Relaxed structures from a DFT study of an adlayer of CH3O on Al-terminated θ-CuAl2(001)

They can include metastable forms and reference structures, such as a clean host or a free molecule. Learned potentials proposed many of the starting structures, and made any amorphous part.

A slab (Al64C16Cu24H48O16), relaxed in rev-vdW-DF2 with the first 48 atoms held:
168
Lattice="12.0884 0 0 0 12.0884 0 0 0 25" pbc="T T F"
Al 3.979 0.957 6
Al 10.023 0.957 6
Al 0.957 2.065 6
Al 7.001 2.065 6
Al 5.088 3.979 6
Al 11.132 3.979 6
Al 2.065 5.088 6
Al 8.11 5.088 6
Al 3.979 7.001 6
Al 10.023 7.001 6
Al 0.957 8.11 6
Al 7.001 8.11 6
Al 5.088 10.023 6
Al 11.132 10.023 6
Al 2.065 11.132 6
Al 8.11 11.132 6
Cu 0 0 7.218
Cu 6.044 0 7.218
Cu 3.022 3.022 7.218
Cu 9.066 3.022 7.218
Cu 0 6.044 7.218
Cu 6.044 6.044 7.218
Cu 3.022 9.066 7.218
Cu 9.066 9.066 7.218
Al 2.065 0.957 8.435
Al 8.11 0.957 8.435
Al 5.088 2.065 8.435
Al 11.132 2.065 8.435
Al 0.957 3.979 8.435
Al 7.001 3.979 8.435
Al 3.979 5.088 8.435
Al 10.023 5.088 8.435
Al 2.065 7.001 8.435
Al 8.11 7.001 8.435
Al 5.088 8.11 8.435
Al 11.132 8.11 8.435
Al 0.957 10.023 8.435
Al 7.001 10.023 8.435
Al 3.979 11.132 8.435
Al 10.023 11.132 8.435
Cu 0 0 9.653
Cu 6.044 0 9.653
Cu 3.022 3.022 9.653
Cu 9.066 3.022 9.653
Cu 0 6.044 9.653
Cu 6.044 6.044 9.653
Cu 3.022 9.066 9.653
Cu 9.066 9.066 9.653
Al 0.961 2.119 10.64
Al 6.969 2.075 10.748
Al 11.179 3.999 10.659
Al 8.137 5.104 10.662
Al 9.986 7.105 10.74
Al 9.917 0.905 10.808
Al 5.102 3.936 10.822
Al 2.002 4.988 10.838
Al 3.983 6.885 10.777
Al 0.901 8.227 10.848
Al 4.008 0.943 10.912
Al 6.995 8.118 10.874
Al 8.027 11.123 10.944
Al 5.058 9.966 10.975
Al 11.101 10.09 10.975
Al 2.056 11.028 10.956
Cu 12.006 6.197 12.01
Cu 11.999 0.063 12.08
Cu 9.042 3.063 12.083
Cu 6.205 5.878 12.083
Cu 9.072 9.213 12.139
Cu 3.118 8.864 12.225
Cu 5.977 11.964 12.175
Cu 3.153 3.093 12.255
Al 11.399 2.369 12.689
Al 9.938 5.26 12.684
Al 2.045 0.953 12.824
Al 2.097 6.667 12.885
Al 7.771 1.252 13.133
Al 8.193 7.212 13.256
Al 5.011 7.599 13.309
Al 10.912 7.951 13.343
Al 7.659 4.495 13.625
Al 4.657 4.746 13.553
Al 0.875 10.327 13.575
Al 4.911 1.821 13.743
Al 4.109 11.012 13.712
Al 9.966 11.071 13.664
Al 7.099 10.069 13.769
O 9.131 0.576 14.18
O 0.019 3.209 14.209
Al 1.857 3.629 14.267
O 6.773 8.134 14.294
O 1.916 5.522 14.426
O 0.091 8.771 14.491
O 6.645 1.695 14.571
O 4.622 6.288 14.72
O 9.62 7.588 14.705
O 2.441 10.428 14.676
O 4.119 0.52 14.826
H 11.409 5.064 14.781
O 11.526 11.2 14.755
O 4.64 3.406 14.863
H 10.219 3.771 14.869
O 5.522 10.341 14.924
O 8.587 10.311 14.98
H 10.624 1.704 15.063
C 11.27 4.014 15.051
C 9.578 1.437 15.224
H 8.969 2.349 15.218
H 0.33 6.554 15.212
H 0.283 0.908 15.375
O 7.594 4.416 15.402
H 2.031 8.554 15.447
H 3.726 8.987 15.392
H 7.273 0.046 15.638
H 9.322 5.76 15.608
C 1.274 6.124 15.556
C 2.723 9.379 15.598
H 2.321 1.132 15.653
H 6.992 6.648 15.731
C 6.86 7.739 15.689
C 6.793 1.011 15.814
C 9.769 6.731 15.836
C 12.054 12.024 15.789
C 11.887 8.9 15.904
C 3.284 0.716 15.969
O 2.041 3.415 16.017
H 1.89 6.922 15.971
H 11.511 3.851 16.112
C 4.236 6.35 16.1
H 10.818 6.582 16.112
H 7.717 8.24 16.135
H 10.816 9.022 16.058
H 9.48 0.948 16.204
H 5.952 8.021 16.216
H 0.861 11.554 16.222
H 5.819 0.825 16.265
C 4.973 3.522 16.261
H 1.104 5.376 16.337
H 3.494 5.577 16.318
H 3.814 7.334 16.34
H 0.326 9.748 16.343
H 5.642 4.367 16.407
H 0.131 8.001 16.437
C 5.509 10.373 16.359
C 8.879 10.447 16.374
H 7.401 1.6 16.512
H 9.924 10.752 16.499
H 3.108 11.85 16.48
H 11.33 0.1 16.601
H 5.49 2.63 16.608
H 2.665 9.739 16.643
H 3.752 1.421 16.666
C 8.034 4.24 16.71
H 9.263 7.158 16.719
H 5.04 11.291 16.726
H 4.04 3.648 16.823
H 9.109 3.977 16.784
H 5.103 6.19 16.756
H 4.951 9.528 16.787
H 6.527 10.325 16.756
H 8.753 9.492 16.912
H 8.256 11.203 16.878
H 0.626 2.222 17
C 1.44 2.955 17.175
H 7.474 3.442 17.231
H 7.893 5.163 17.313
H 2.177 2.458 17.843
H 0.998 3.787 17.768
